Relaxed point defects in Cu3CsRb2As2O8 (R-3m)

Each is one defect in a periodic cell, named by the atoms that it adds and removes. Nearby atoms may have rearranged, and its site needn't be the most stable one. Unless it was free, the lattice is the bulk crystal's, which may come from another functional.

One O vacancy (As6Cs3Cu9O23Rb6), loosely relaxed in r2SCAN:
47
Lattice="-3.0676 -1.7711 -8.8916 -9.2028 5.3132 0 0 10.6265 0" pbc="T T T"
Cu -3.07 3.571 -8.856
Cu -7.644 11.494 -8.853
O -4.694 0.774 -7.07
O -9.246 3.67 -7.063
O -10.647 6.094 -7.064
O -7.844 6.096 -7.052
O -4.48 6.178 -7.112
O -6.095 8.97 -7.111
O -10.876 11.483 -7.069
O -3.079 3.751 -7.022
O -7.491 11.4 -7.021
Rb -6.137 3.542 -6.781
Rb -9.201 8.849 -6.783
As -9.246 5.287 -6.462
As -3.091 5.388 -6.472
Rb -3.07 8.851 -6.539
As -6.081 10.568 -6.472
O -9.301 5.258 -4.804
O -3.11 5.481 -4.815
O -6.013 10.509 -4.815
Cs -3.072 1.911 -4.408
Cs -6.258 7.012 -4.416
Cs -9.077 12.316 -4.405
O -6.083 3.512 -4.076
O -9.195 8.901 -4.078
As -3.088 8.841 -2.634
As -6.114 3.529 -2.419
As -9.2 8.871 -2.42
Rb -9.245 5.283 -2.096
Rb -3.066 5.363 -2.099
Rb -6.087 10.598 -2.098
O -1.698 8.052 -1.879
O -3.067 10.439 -1.88
O -4.713 2.747 -1.789
O -1.411 2.764 -1.836
O -6.149 5.149 -1.832
O -7.816 8.03 -1.83
O -4.45 8.057 -1.824
O -9.174 10.477 -1.791
O -7.511 13.331 -1.835
Cu -1.568 8.01 -0.059
Cu -3.046 10.575 -0.06
Cu -1.527 2.647 -0.008
Cu -6.161 5.3 -0.002
Cu -7.695 7.941 -0.002
Cu -4.591 7.975 -0.005
Cu -7.672 13.288 -0.007

One O vacancy (As6Cs3Cu9O23Rb6, charge +2), loosely relaxed in r2SCAN:
47
Lattice="-3.0676 -1.7711 -8.8916 -9.2028 5.3132 0 0 10.6265 0" pbc="T T T"
Cu -4.533 6.248 -8.859
Cu -4.549 0.781 -8.8
Cu -7.417 6.283 -8.842
Cu -6.104 8.918 -8.792
Cu -10.785 11.487 -8.799
Cu -9.172 3.018 -8.424
O -3.103 3.729 -7.152
O -7.651 11.438 -7.19
As -9.283 5.296 -7.144
O -4.846 0.938 -7.012
O -7.743 6.107 -7.046
O -4.464 6.173 -7.033
O -6.149 9.094 -6.969
O -10.873 11.443 -6.972
O -9.05 3.63 -6.662
Rb -3.101 8.933 -6.705
Rb -6.092 3.599 -6.511
Rb -9.26 8.793 -6.538
As -6.25 10.74 -6.456
As -3.091 5.302 -6.448
O -10.376 6.025 -6.128
O -3.139 5.175 -4.798
O -6.362 10.886 -4.811
Cs -5.94 7.251 -4.453
Cs -3.294 1.873 -4.415
Cs -9.245 12.181 -4.345
O -2.91 9.047 -4.018
O -6.598 4.131 -3.882
O -8.852 8.338 -3.871
Rb -9.387 5.32 -3.361
As -2.968 8.934 -2.367
As -6.347 3.682 -2.312
As -8.975 8.636 -2.241
Rb -3.025 5.279 -2.11
Rb -6.093 10.703 -2.11
O -4.86 2.889 -1.948
O -9.302 10.295 -1.876
O -4.327 8.033 -1.786
O -1.558 8.137 -1.785
O -1.055 2.343 -1.652
O -3.075 10.522 -1.712
O -7.625 13.333 -1.734
O -7.48 8.308 -1.464
O -6.269 5.142 -1.351
Cu -6.675 6.935 -0.515
Cu -4.683 2.673 -0.112
Cu -0.109 5.337 -0.075

One O vacancy (As6Cs3Cu9O23Rb6, charge +1, atomic moments summing to 1 μB), relaxed in r2SCAN:
47
Lattice="-3.0676 -1.7711 -8.8916 -9.2028 5.3132 0 0 10.6265 0" pbc="T T T"
Cu -4.532 6.267 -8.856
Cu -4.558 0.788 -8.802
Cu -7.408 6.278 -8.824
Cu -6.107 8.894 -8.798
Cu -10.78 11.482 -8.812
Cu -9.165 3 -8.411
O -7.644 11.412 -7.179
O -3.092 3.722 -7.133
As -9.329 5.294 -7.109
O -4.841 0.931 -7.004
O -7.764 6.092 -7.028
O -4.442 6.178 -7.022
O -6.134 9.077 -6.964
O -10.855 11.428 -6.98
Rb -3.093 8.932 -6.706
O -9.055 3.613 -6.644
Rb -9.249 8.753 -6.57
Rb -6.113 3.614 -6.545
As -6.238 10.72 -6.451
As -3.075 5.3 -6.443
O -10.313 5.993 -5.951
O -3.104 5.182 -4.789
O -6.348 10.86 -4.803
Cs -5.963 7.247 -4.465
Cs -3.294 1.883 -4.409
Cs -9.247 12.179 -4.361
O -2.937 9.008 -4.023
O -6.558 4.118 -3.893
O -8.887 8.392 -3.892
Rb -9.372 5.313 -3.286
As -2.985 8.923 -2.368
As -6.322 3.698 -2.311
As -8.998 8.665 -2.255
Rb -3.025 5.3 -2.082
Rb -6.098 10.7 -2.094
O -4.839 2.896 -1.943
O -9.312 10.322 -1.876
O -4.333 8.017 -1.781
O -1.558 8.153 -1.791
O -7.609 13.345 -1.75
O -1.087 2.377 -1.671
O -3.095 10.518 -1.731
O -7.506 8.296 -1.504
O -6.259 5.153 -1.355
Cu -6.734 6.953 -0.458
Cu -4.649 2.669 -0.107
Cu -0.087 5.35 -0.066
